Relaxed structures: Pna21 MgSiN2(010) on P-1 CaGe2O5(10-1)

3 cells of MgSiN2(010) on 2 of CaGe2O5(10-1), with [10-1] along [111]; the film is strained by +2.3% and −2.7% in the plane and +0.4% along its normal. The learned potential PET-MAD placed the film on the substrate, for up to three pairs of terminations. DFT then relaxed up to 6 Å on each side of the interface, with the rest of the substrate held and the rest of the film rigid, and the same atoms of each slab alone.

The interface (16 Ca, 32 Ge, 36 Mg, 72 N, 80 O and 36 Si atoms), relaxed in r2SCAN+rVV10:
272
Lattice="2.1756 7.0681 0 -11.0514 0 0 0 0 51.2" pbc="T T F"
O -10.273 1.974 6.896
O -4.748 1.974 6.896
O -7.835 0.738 7.1
O -2.309 0.738 7.1
Ca -5.684 3.921 7.417
Ca -0.159 3.921 7.417
Ge -8.792 1.95 7.878
Ge -3.266 1.95 7.878
Ca -5.926 0.457 8.115
Ca -0.4 0.457 8.115
O -9.317 3.626 8.495
O -3.791 3.626 8.495
O -6.898 2.581 8.668
O -1.372 2.581 8.668
O -5.133 5.723 9.033
O 0.393 5.723 9.033
O -7.959 5.636 9.136
O -2.434 5.636 9.136
O -9.219 1.094 9.473
O -3.694 1.094 9.473
Ge -6.561 6.472 9.755
Ge -1.036 6.472 9.755
Ge -9.347 4.631 10.036
Ge -3.821 4.631 10.036
Ge -6.7 2.732 10.391
Ge -1.174 2.732 10.391
O -5.247 3.61 10.845
O 0.278 3.61 10.845
O -6.378 1.099 10.955
O -0.852 1.099 10.955
O -8.111 3.534 11.043
O -2.585 3.534 11.043
O -3.797 5.671 11.526
O 1.728 5.671 11.526
O -6.394 6.535 11.495
O -0.869 6.535 11.495
Ca -9.641 1.787 11.865
Ca -4.116 1.787 11.865
Ge -4.757 6.966 12.377
Ge 0.769 6.966 12.377
Ca -7.563 5.08 12.88
Ca -2.037 5.08 12.88
O -7.866 1.227 13.195
O -2.34 1.227 13.195
O -10.795 0.261 13.265
O -5.269 0.261 13.265
O -9.059 3.397 13.709
O -3.534 3.397 13.709
O -5.345 5.789 13.837
O 0.18 5.789 13.837
O -6.378 3.24 13.851
O -0.852 3.24 13.851
Ge -4.971 4.145 14.369
Ge 0.554 4.145 14.369
Ge -7.815 2.271 14.689
Ge -2.289 2.271 14.689
Ge -10.658 0.397 15.01
Ge -5.132 0.397 15.01
O -9.251 1.302 15.528
O -3.726 1.302 15.528
O -8.108 5.821 15.541
O -2.583 5.821 15.541
O -6.57 1.145 15.669
O -1.044 1.145 15.669
O -4.835 4.282 16.113
O 0.691 4.282 16.113
O -7.764 3.316 16.183
O -2.238 3.316 16.183
Ca -5.891 6.531 16.499
Ca -0.365 6.531 16.499
Ge -8.697 4.644 17.002
Ge -3.171 4.644 17.002
Ca -5.977 2.757 17.505
Ca -0.452 2.757 17.505
O -4.105 5.973 17.82
O 1.421 5.973 17.82
O -7.034 5.007 17.89
O -1.508 5.007 17.89
O -7.474 1.075 18.334
O -1.948 1.075 18.334
O -10.318 0.918 18.476
O -4.792 0.918 18.476
O -9.286 3.467 18.462
O -3.76 3.467 18.462
Ge -8.911 1.823 18.994
Ge -3.386 1.823 18.994
Ge -4.053 7.017 19.314
Ge 1.472 7.017 19.314
Ge -6.911 5.227 19.61
Ge -1.379 5.181 19.63
O -0.952 3.513 20.07
O 0.046 6.027 20.141
O -5.494 6.085 20.148
O -6.583 3.644 20.318
O -8.343 5.89 20.287
O -2.837 5.905 20.297
O -3.215 1.947 20.739
O -0.624 0.974 20.75
O -6.232 1.084 20.818
O -8.752 2.009 20.755
Ca 1.202 4.194 21.288
Ca -4.374 4.314 21.279
Ge -1.478 2.362 21.464
Ge -7.108 2.445 21.626
Ca -9.883 0.385 22.193
Ca -4.544 0.742 22.251
O -2.454 3.692 22.268
O 0.012 2.548 22.522
O -5.682 2.858 22.708
O 1.78 5.795 22.756
O -8.295 3.233 22.855
O -1.107 6.153 23.036
O -3.615 5.83 23.081
O -1.897 1.268 23.219
O -8.088 0.089 23.447
Ge -2.167 4.801 23.611
Ge 0.506 6.569 23.55
Ge -0.788 2.341 24.287
O -0.704 4.118 24.338
O -4.515 1.361 24.376
Ge -4.822 6.181 24.351
Ge -8.645 3.231 24.599
Ge -5.397 2.847 24.676
O -5.831 4.648 24.732
O -10.104 2.224 24.945
O -3.234 4.271 24.963
O -7.201 2.223 25.14
O 1.121 6.811 25.157
N -1.713 2.256 26.047
N -8.645 4.434 26
N -4.172 6.824 25.982
Mg -4.386 0.602 26.185
Si -2.959 3.409 26.346
Mg -6.807 5.388 26.317
Si -7.428 1.029 26.435
Si 1.291 5.753 26.405
N -4.604 2.742 26.53
N -8.925 0.328 26.638
Mg 0.088 3.15 26.556
N -0.185 5.096 26.742
Mg -1.809 1.05 27.834
N -6.996 1.971 27.798
N -2.681 4.368 27.754
N 1.855 6.673 27.751
Mg -4.174 5.763 27.868
Si -9.929 0.566 27.985
Si -5.563 2.937 27.98
Mg -8.454 3.409 27.978
Si -1.21 5.302 28.026
N -5.978 4.633 28.128
N -1.516 7.039 28.118
N -10.238 2.284 28.235
N -4.757 2.312 29.382
N -7.021 6.987 29.439
N -0.446 4.627 29.461
Si -4.473 0.584 29.559
Mg -7.416 1.035 29.617
Si -0.06 2.914 29.621
Mg -2.956 3.424 29.593
Si -6.72 5.276 29.596
Mg 1.385 5.768 29.588
N -1.52 1.957 29.747
N -8.191 4.348 29.792
N -3.762 6.694 29.752
N -3.53 0.378 30.996
N -10.165 2.717 31.043
N -5.747 5.067 31.005
Mg -9.982 0.66 31.203
Si -1.944 1.079 31.194
Mg -5.551 3.017 31.188
Si -8.59 3.433 31.216
Mg -1.173 5.391 31.221
Si -4.173 5.793 31.195
N -7.46 2.114 31.397
N -3.051 4.47 31.397
N 1.358 6.826 31.397
N -1.933 2.114 32.623
N -8.575 4.47 32.623
N -4.166 6.827 32.623
Mg -4.445 0.662 32.833
Si -7.464 1.082 32.813
Mg -0.036 3.018 32.833
Si -3.055 3.438 32.813
Mg -6.678 5.374 32.833
Si 1.354 5.794 32.813
N -9.04 0.369 33.01
N -4.631 2.725 33.01
N -0.222 5.081 33.01
N -7.052 1.99 34.236
N -2.643 4.346 34.236
N 1.766 6.702 34.236
Si -9.996 0.564 34.436
Mg -1.878 1.058 34.429
Si -5.587 2.92 34.436
Mg -8.52 3.414 34.429
Si -1.178 5.276 34.436
Mg -4.111 5.77 34.429
N -10.317 2.281 34.633
N -5.908 4.637 34.633
N -1.499 6.993 34.633
N -4.791 2.281 35.859
N -0.382 4.637 35.859
N -7.025 6.993 35.859
Si -4.47 0.565 36.056
Mg -7.403 1.058 36.062
Si -0.061 2.92 36.056
Mg -2.994 3.414 36.062
Si -6.703 5.276 36.056
Mg 1.415 5.77 36.062
N -1.526 1.99 36.255
N -8.168 4.346 36.255
N -3.759 6.702 36.255
N -3.514 0.368 37.483
N -10.157 2.724 37.483
N -5.748 5.08 37.483
Mg -9.97 0.662 37.659
Si -1.939 1.082 37.678
Mg -5.561 3.018 37.659
Si -8.581 3.438 37.678
Mg -1.152 5.374 37.659
Si -4.172 5.794 37.678
N -7.46 2.114 37.869
N -3.051 4.47 37.869
N 1.358 6.826 37.869
N -1.933 2.114 39.094
N -8.575 4.47 39.094
N -4.166 6.827 39.094
Mg -4.445 0.662 39.304
Si -7.464 1.082 39.285
Mg -0.036 3.018 39.304
Si -3.055 3.438 39.285
Mg -6.678 5.374 39.304
Si 1.354 5.794 39.285
N -9.042 0.368 39.48
N -4.633 2.724 39.48
N -0.224 5.08 39.48
N -7.05 1.983 40.71
N -2.641 4.339 40.71
N 1.768 6.695 40.71
Si -9.993 0.557 40.911
Mg -1.873 1.052 40.859
Si -5.584 2.913 40.911
Mg -8.515 3.408 40.859
Si -1.175 5.269 40.911
Mg -4.106 5.764 40.859
N -10.315 2.277 41.095
N -5.906 4.633 41.095
N -1.497 6.989 41.095
N -4.782 2.279 42.333
N -0.373 4.635 42.333
N -7.016 6.99 42.333
Si -4.456 0.575 42.522
Si -0.047 2.931 42.522
Si -6.69 5.287 42.522
Mg -7.387 1.026 42.571
Mg -2.978 3.382 42.571
Mg 1.431 5.738 42.571
N -1.526 2.014 42.702
N -8.168 4.37 42.702
N -3.759 6.726 42.702
Si -1.887 0.807 43.835
Si -8.53 3.163 43.835
Si -4.121 5.519 43.835
N -3.494 0.358 43.927
N -10.136 2.714 43.927
N -5.727 5.07 43.927
Mg -9.991 0.653 44.165
Mg -5.582 3.009 44.165
Mg -1.173 5.365 44.165
N -7.388 2.107 44.325
N -2.979 4.463 44.325
N 1.43 6.819 44.325

The strained slab of Pna21 MgSiN2(010) alone (36 Mg, 72 N and 36 Si atoms), relaxed in r2SCAN+rVV10:
144
Lattice="2.1756 7.0681 0 -11.0514 0 0 0 0 32" pbc="T T F"
N -1.871 2.104 6.914
N -8.514 4.46 6.914
N -4.105 6.816 6.914
Mg -4.474 0.648 7.072
Mg -0.065 3.004 7.072
Mg -6.707 5.36 7.072
N -9.031 0.347 7.314
N -4.622 2.703 7.314
N -0.213 5.059 7.314
Si -7.428 0.803 7.401
Si -3.019 3.159 7.401
Si 1.39 5.515 7.401
N -7.066 2.015 8.534
N -2.657 4.371 8.534
N 1.752 6.727 8.534
Si -9.993 0.573 8.717
Mg -1.877 1.024 8.665
Si -5.584 2.929 8.717
Mg -8.52 3.38 8.665
Si -1.175 5.285 8.717
Mg -4.111 5.736 8.665
N -10.318 2.28 8.906
N -5.909 4.636 8.906
N -1.5 6.992 8.906
N -4.803 2.277 10.149
N -0.394 4.633 10.149
N -7.036 6.989 10.149
Si -4.48 0.557 10.329
Si -0.071 2.913 10.329
Si -6.714 5.269 10.329
Mg -7.411 1.051 10.376
Mg -3.002 3.407 10.376
Mg 1.407 5.763 10.376
N -1.54 1.981 10.526
N -8.183 4.337 10.526
N -3.774 6.693 10.527
N -3.53 0.365 11.763
N -10.172 2.721 11.763
N -5.763 5.077 11.763
Mg -9.981 0.663 11.944
Mg -5.572 3.019 11.944
Mg -1.163 5.375 11.944
Si -1.952 1.08 11.954
Si -8.594 3.436 11.954
Si -4.185 5.792 11.954
N -7.467 2.113 12.151
N -3.058 4.469 12.151
N 1.351 6.825 12.151
N -1.94 2.113 13.376
N -8.583 4.469 13.376
N -4.174 6.825 13.376
Mg -4.452 0.661 13.586
Si -7.472 1.081 13.566
Mg -0.043 3.017 13.586
Si -3.063 3.437 13.566
Mg -6.686 5.373 13.586
Si 1.346 5.792 13.566
N -9.048 0.367 13.763
N -4.639 2.723 13.763
N -0.23 5.08 13.763
N -7.06 1.989 14.989
N -2.651 4.345 14.989
N 1.758 6.701 14.989
Si -10.004 0.563 15.189
Mg -1.885 1.057 15.183
Si -5.595 2.919 15.189
Mg -8.528 3.413 15.183
Si -1.186 5.275 15.189
Mg -4.119 5.769 15.183
N -10.325 2.28 15.386
N -5.916 4.636 15.386
N -1.507 6.992 15.386
N -4.799 2.28 16.613
N -0.39 4.636 16.613
N -7.032 6.992 16.613
Si -4.477 0.563 16.809
Mg -7.41 1.057 16.816
Si -0.068 2.919 16.809
Mg -3.002 3.413 16.816
Si -6.711 5.275 16.809
Mg 1.407 5.769 16.816
N -1.533 1.989 17.008
N -8.175 4.345 17.008
N -3.766 6.701 17.008
N -3.522 0.367 18.236
N -10.164 2.723 18.236
N -5.755 5.079 18.236
Mg -9.977 0.66 18.412
Si -1.946 1.081 18.431
Mg -5.568 3.016 18.412
Si -8.589 3.437 18.431
Mg -1.159 5.372 18.412
Si -4.18 5.793 18.431
N -7.467 2.113 18.622
N -3.058 4.469 18.622
N 1.351 6.825 18.622
N -1.94 2.113 19.848
N -8.583 4.469 19.848
N -4.174 6.825 19.848
Si -7.472 1.081 20.038
Si -3.063 3.437 20.038
Si 1.346 5.792 20.038
Mg -4.452 0.661 20.058
Mg -0.043 3.017 20.058
Mg -6.686 5.373 20.058
N -9.049 0.367 20.234
N -4.64 2.723 20.234
N -0.231 5.079 20.234
N -7.058 1.982 21.464
N -2.649 4.338 21.464
N 1.76 6.694 21.464
Mg -1.881 1.051 21.612
Mg -8.523 3.407 21.612
Mg -4.114 5.763 21.612
Si -10 0.556 21.664
Si -5.591 2.912 21.664
Si -1.182 5.268 21.664
N -10.322 2.276 21.848
N -5.913 4.632 21.848
N -1.504 6.988 21.848
N -4.79 2.277 23.086
N -0.381 4.633 23.086
N -7.023 6.989 23.086
Si -4.464 0.574 23.275
Mg -7.395 1.025 23.325
Si -0.055 2.93 23.275
Mg -2.986 3.381 23.325
Si -6.697 5.286 23.275
Mg 1.423 5.737 23.325
N -1.533 2.013 23.455
N -8.176 4.369 23.455
N -3.767 6.725 23.455
Si -1.895 0.806 24.588
Si -8.537 3.162 24.588
Si -4.128 5.518 24.588
N -3.501 0.357 24.68
N -10.144 2.713 24.68
N -5.735 5.069 24.68
Mg -9.998 0.652 24.919
Mg -5.59 3.008 24.919
Mg -1.181 5.364 24.919
N -7.395 2.106 25.078
N -2.986 4.462 25.078
N 1.423 6.818 25.078

The interface (16 Ca, 32 Ge, 36 Mg, 72 N, 80 O and 36 Si atoms), relaxed in r2SCAN+rVV10:
272
Lattice="2.1756 7.0681 0 -11.0514 0 0 0 0 50.4" pbc="T T F"
O -10.273 1.974 6.565
O -4.748 1.974 6.565
O -7.835 0.738 6.769
O -2.309 0.738 6.769
Ca -5.684 3.921 7.086
Ca -0.159 3.921 7.086
Ge -8.792 1.95 7.547
Ge -3.266 1.95 7.547
Ca -5.926 0.457 7.785
Ca -0.4 0.457 7.785
O -9.317 3.626 8.165
O -3.791 3.626 8.165
O -6.898 2.581 8.337
O -1.372 2.581 8.337
O -5.133 5.723 8.703
O 0.393 5.723 8.703
O -7.959 5.636 8.806
O -2.434 5.636 8.806
O -9.219 1.094 9.143
O -3.694 1.094 9.143
Ge -6.561 6.472 9.425
Ge -1.036 6.472 9.425
Ge -9.347 4.631 9.706
Ge -3.821 4.631 9.706
Ge -6.7 2.732 10.061
Ge -1.174 2.732 10.061
O -5.247 3.61 10.514
O 0.278 3.61 10.514
O -6.378 1.099 10.624
O -0.852 1.099 10.624
O -8.111 3.534 10.712
O -2.585 3.534 10.712
O -3.797 5.671 11.195
O 1.728 5.671 11.195
O -6.394 6.535 11.164
O -0.869 6.535 11.164
Ca -9.641 1.787 11.534
Ca -4.116 1.787 11.534
Ge -4.757 6.966 12.046
Ge 0.769 6.966 12.046
Ca -7.563 5.08 12.549
Ca -2.037 5.08 12.549
O -10.795 0.261 12.934
O -5.269 0.261 12.934
O -7.866 1.227 12.865
O -2.34 1.227 12.865
O -9.059 3.397 13.378
O -3.534 3.397 13.378
O -6.378 3.24 13.52
O -0.852 3.24 13.52
O -5.345 5.789 13.506
O 0.18 5.789 13.506
Ge -4.971 4.145 14.038
Ge 0.554 4.145 14.038
Ge -7.815 2.271 14.358
Ge -2.289 2.271 14.358
Ge -10.658 0.397 14.679
Ge -5.132 0.397 14.679
O -9.251 1.302 15.197
O -3.726 1.302 15.197
O -8.108 5.821 15.211
O -2.583 5.821 15.211
O -6.57 1.145 15.338
O -1.044 1.145 15.338
O -4.835 4.282 15.782
O 0.691 4.282 15.782
O -7.764 3.316 15.852
O -2.238 3.316 15.852
Ca -5.891 6.531 16.168
Ca -0.365 6.531 16.168
Ge -8.697 4.644 16.671
Ge -3.171 4.644 16.671
Ca -5.977 2.757 17.174
Ca -0.452 2.757 17.174
O -4.105 5.973 17.49
O 1.421 5.973 17.49
O -7.034 5.007 17.559
O -1.508 5.007 17.559
O -7.474 1.075 18.003
O -1.948 1.075 18.003
O -10.318 0.918 18.145
O -4.792 0.918 18.145
O -9.286 3.467 18.131
O -3.76 3.467 18.131
Ge -8.911 1.823 18.663
Ge -3.386 1.823 18.663
Ge -4.053 7.017 18.983
Ge 1.472 7.017 18.983
Ge -6.933 5.167 19.297
Ge -1.375 5.156 19.304
O -0.865 3.473 19.681
O 0.036 6.039 19.819
O -5.515 6.067 19.82
O -2.836 5.904 19.931
O -6.638 3.579 19.979
O -8.347 5.908 19.966
O -6.172 1.095 20.448
O -3.211 2 20.365
O -0.632 0.962 20.482
O -8.792 1.935 20.451
Ca -4.434 4.184 20.674
Ca 1.247 4.159 20.862
Ge -1.49 2.411 21.117
Ge -7.156 2.247 21.471
O -2.418 3.933 21.601
Ca -4.427 0.788 21.841
Ca -9.896 0.345 21.889
O -0.037 2.597 22.319
O -5.537 2.822 22.345
O -8.152 3.559 22.375
O 1.67 5.706 22.43
O -2.197 1.478 22.637
O -1.095 6.133 22.67
O -3.647 6.166 22.657
O -7.719 0.9 22.778
Ge 0.476 6.803 22.945
Ge -2.435 4.896 23.035
Ge -4.711 6.83 23.916
Ge -0.829 2.316 23.977
Ge -8.384 3.853 24.123
O -3.856 4.146 24.094
O -1.405 4.074 24.128
O -0.601 0.445 24.184
O -4.323 1.285 24.179
Ge -5.176 2.957 24.17
O -6.041 5.737 24.323
O -6.967 2.809 24.612
O -9.959 3.069 24.673
N -6.135 0.116 25.584
N -8.228 4.969 25.55
Si -4.632 0.999 25.805
N -1.19 2.407 25.818
Mg -2.775 3.775 25.76
Si -6.765 5.844 25.84
Mg 1.489 6.465 25.877
Mg -7.573 1.578 26.023
N -4.744 2.723 26.107
Si 0.171 3.464 26.106
N -9.19 0.409 26.189
N -0.071 5.139 26.239
N -3.689 0.364 27.105
N -5.942 5.09 27.202
Mg -4.127 6.181 27.426
Mg -1.869 1.514 27.493
N -10.097 2.794 27.464
Si -5.579 3.403 27.482
Mg -8.425 4.027 27.515
Si -1.095 5.738 27.455
Si -9.941 1.054 27.589
N -2.589 4.808 27.614
N -7.037 2.505 27.738
N -0.38 0.168 27.774
N -4.597 3.227 28.888
N -8.986 0.828 29.008
N -0.246 5.659 28.973
Mg -4.398 1.133 29.058
Si -7.428 1.571 29.149
Mg 0.011 3.566 29.132
Si -3.011 3.932 29.076
Mg -6.639 5.867 29.102
Si 1.369 6.314 29.162
N -6.287 0.235 29.274
N -1.897 2.602 29.291
N -8.544 4.997 29.337
N -7.4 2.623 30.548
N -3.018 4.959 30.506
N -0.779 0.272 30.573
Si -1.907 1.586 30.732
Mg -5.504 3.521 30.741
Si -8.542 3.938 30.734
Si -4.136 6.291 30.716
Mg -9.947 1.167 30.771
Mg -1.147 5.889 30.778
N -3.482 0.873 30.925
N 0.927 3.229 30.925
N -5.715 5.585 30.925
N -5.903 0.138 32.152
N -1.494 2.494 32.152
N -8.137 4.851 32.152
Mg -7.371 1.562 32.345
Mg -2.962 3.918 32.345
Mg 1.447 6.274 32.345
Si -4.438 1.068 32.352
Si -0.029 3.424 32.352
Si -6.671 5.78 32.352
N -9.168 0.429 32.548
N -4.759 2.785 32.548
N -0.35 5.141 32.548
N -3.642 0.429 33.775
N 0.767 2.785 33.775
N -5.876 5.141 33.775
Si -9.963 1.069 33.971
Mg -1.845 1.562 33.978
Si -5.554 3.425 33.971
Mg -8.488 3.918 33.978
Si -1.145 5.781 33.971
Mg -4.079 6.274 33.978
N -0.377 0.139 34.17
N -7.019 2.495 34.17
N -2.61 4.851 34.17
N -9.008 0.872 35.398
N -4.599 3.228 35.398
N -0.19 5.584 35.398
Mg -4.412 1.166 35.574
Si -7.432 1.586 35.594
Mg -0.003 3.522 35.574
Si -3.023 3.942 35.594
Mg -6.645 5.878 35.574
Si 1.386 6.298 35.594
N -6.311 0.262 35.784
N -1.902 2.619 35.784
N -8.544 4.974 35.784
N -0.784 0.262 37.01
N -7.426 2.619 37.01
N -3.017 4.974 37.01
Mg -9.938 1.166 37.22
Si -1.906 1.586 37.2
Mg -5.529 3.522 37.22
Si -8.549 3.942 37.2
Mg -1.12 5.878 37.22
Si -4.14 6.298 37.2
N -3.482 0.873 37.397
N 0.927 3.229 37.397
N -5.715 5.585 37.397
N -5.903 0.138 38.623
N -1.494 2.494 38.623
N -8.137 4.851 38.623
Si -4.438 1.068 38.823
Mg -7.371 1.562 38.816
Si -0.029 3.424 38.823
Mg -2.962 3.918 38.816
Si -6.671 5.78 38.823
Mg 1.447 6.274 38.816
N -9.163 0.427 39.024
N -4.754 2.783 39.024
N -0.345 5.139 39.024
N -3.646 0.427 40.247
N 0.763 2.783 40.247
N -5.88 5.139 40.247
Si -9.962 1.068 40.447
Mg -1.844 1.554 40.417
Si -5.553 3.424 40.447
Mg -8.486 3.91 40.417
Si -1.144 5.78 40.447
Mg -4.077 6.266 40.417
N -0.374 0.122 40.632
N -7.016 2.478 40.632
N -2.607 4.834 40.632
N -9.009 0.877 41.879
N -4.6 3.233 41.879
N -0.191 5.589 41.879
Mg -4.454 1.171 42.074
Si -7.431 1.581 42.07
Mg -0.045 3.527 42.074
Si -3.022 3.937 42.07
Mg -6.687 5.883 42.074
Si 1.387 6.293 42.07
N -6.294 0.267 42.252
N -1.885 2.623 42.252
N -8.527 4.979 42.252
N -0.729 0.285 43.444
Si -2.038 1.343 43.374
N -7.371 2.641 43.444
Si -8.68 3.699 43.374
N -2.962 4.997 43.444
Si -4.271 6.055 43.374
Mg -9.981 1.215 43.709
Mg -5.572 3.571 43.709
Mg -1.163 5.927 43.709
N -3.523 0.868 43.852
N 0.886 3.223 43.852
N -5.757 5.58 43.852

The strained slab of Pna21 MgSiN2(010) alone (36 Mg, 72 N and 36 Si atoms), relaxed in r2SCAN+rVV10:
144
Lattice="2.1756 7.0681 0 -11.0514 0 0 0 0 32" pbc="T T F"
N -5.944 0.169 6.903
N -1.534 2.525 6.903
N -8.177 4.881 6.903
Mg -7.425 1.498 7.073
Mg -3.015 3.854 7.073
Mg 1.393 6.21 7.073
N -9.127 0.43 7.351
Si -4.698 1.099 7.396
N -4.718 2.786 7.351
Si -0.289 3.455 7.397
N -0.309 5.142 7.351
Si -6.931 5.811 7.397
N -3.616 0.425 8.535
N 0.793 2.781 8.535
N -5.849 5.138 8.535
Si -9.976 1.058 8.725
Mg -1.878 1.556 8.672
Si -5.567 3.414 8.725
Mg -8.52 3.912 8.673
Si -1.158 5.77 8.725
Mg -4.111 6.268 8.672
N -0.404 0.145 8.909
N -7.046 2.501 8.909
N -2.637 4.857 8.909
N -9.032 0.88 10.17
N -4.623 3.236 10.17
N -0.214 5.592 10.17
Si -7.446 1.59 10.34
Si -3.037 3.945 10.34
Si 1.372 6.302 10.34
Mg -4.415 1.176 10.358
Mg -0.006 3.532 10.358
Mg -6.648 5.888 10.358
N -6.314 0.265 10.527
N -1.905 2.621 10.527
N -8.547 4.977 10.527
N -0.782 0.268 11.759
N -7.424 2.624 11.759
N -3.015 4.98 11.758
Si -1.908 1.591 11.948
Si -8.55 3.947 11.948
Si -4.141 6.303 11.948
Mg -9.947 1.174 11.983
Mg -5.538 3.53 11.983
Mg -1.129 5.886 11.983
N -3.486 0.877 12.151
N 0.923 3.233 12.151
N -5.719 5.589 12.151
N -5.907 0.143 13.377
N -1.498 2.499 13.377
N -8.14 4.855 13.377
Si -4.442 1.073 13.577
Mg -7.375 1.567 13.57
Si -0.033 3.429 13.577
Mg -2.966 3.923 13.57
Si -6.675 5.785 13.577
Mg 1.443 6.279 13.57
N -9.172 0.434 13.774
N -4.763 2.79 13.774
N -0.354 5.146 13.774
N -3.646 0.434 15.001
N 0.763 2.79 15.001
N -5.88 5.146 15.001
Si -9.967 1.073 15.197
Mg -1.849 1.567 15.204
Si -5.558 3.429 15.197
Mg -8.491 3.923 15.204
Si -1.149 5.785 15.197
Mg -4.082 6.279 15.204
N -0.38 0.143 15.396
N -7.023 2.499 15.396
N -2.614 4.855 15.396
N -9.012 0.877 16.624
N -4.603 3.233 16.624
N -0.194 5.589 16.624
Mg -4.415 1.17 16.8
Si -7.436 1.59 16.819
Mg -0.006 3.526 16.8
Si -3.027 3.946 16.819
Mg -6.649 5.882 16.8
Si 1.382 6.302 16.819
N -6.314 0.267 17.01
N -1.905 2.623 17.01
N -8.548 4.979 17.01
N -0.787 0.267 18.236
N -7.43 2.623 18.236
N -3.021 4.979 18.236
Mg -9.942 1.171 18.446
Si -1.91 1.59 18.426
Mg -5.533 3.527 18.446
Si -8.552 3.946 18.426
Mg -1.124 5.883 18.446
Si -4.143 6.302 18.426
N -3.486 0.877 18.622
N 0.923 3.233 18.622
N -5.719 5.589 18.622
N -5.907 0.143 19.849
N -1.498 2.499 19.849
N -8.14 4.855 19.849
Si -4.442 1.073 20.049
Mg -7.375 1.567 20.042
Si -0.033 3.429 20.049
Mg -2.966 3.923 20.042
Si -6.675 5.785 20.049
Mg 1.443 6.279 20.042
N -9.166 0.432 20.25
N -4.757 2.788 20.25
N -0.348 5.144 20.25
N -3.65 0.431 21.473
N 0.759 2.787 21.473
N -5.883 5.143 21.473
Mg -1.847 1.558 21.643
Mg -8.49 3.914 21.643
Mg -4.081 6.27 21.643
Si -9.966 1.072 21.672
Si -5.557 3.428 21.672
Si -1.148 5.784 21.672
N -0.378 0.127 21.858
N -7.02 2.483 21.858
N -2.611 4.839 21.858
N -9.013 0.881 23.105
N -4.604 3.238 23.105
N -0.195 5.594 23.105
Mg -4.458 1.176 23.3
Si -7.434 1.586 23.296
Mg -0.049 3.532 23.3
Si -3.025 3.942 23.296
Mg -6.691 5.888 23.3
Si 1.384 6.298 23.296
N -6.298 0.271 23.477
N -1.889 2.627 23.477
N -8.531 4.983 23.477
Si -2.042 1.347 24.6
Si -8.684 3.703 24.6
Si -4.275 6.059 24.6
N -0.732 0.289 24.67
N -7.375 2.645 24.67
N -2.966 5.001 24.67
Mg -9.985 1.219 24.934
Mg -5.576 3.575 24.934
Mg -1.166 5.931 24.934
N -3.527 0.872 25.078
N 0.882 3.228 25.078
N -5.76 5.584 25.078
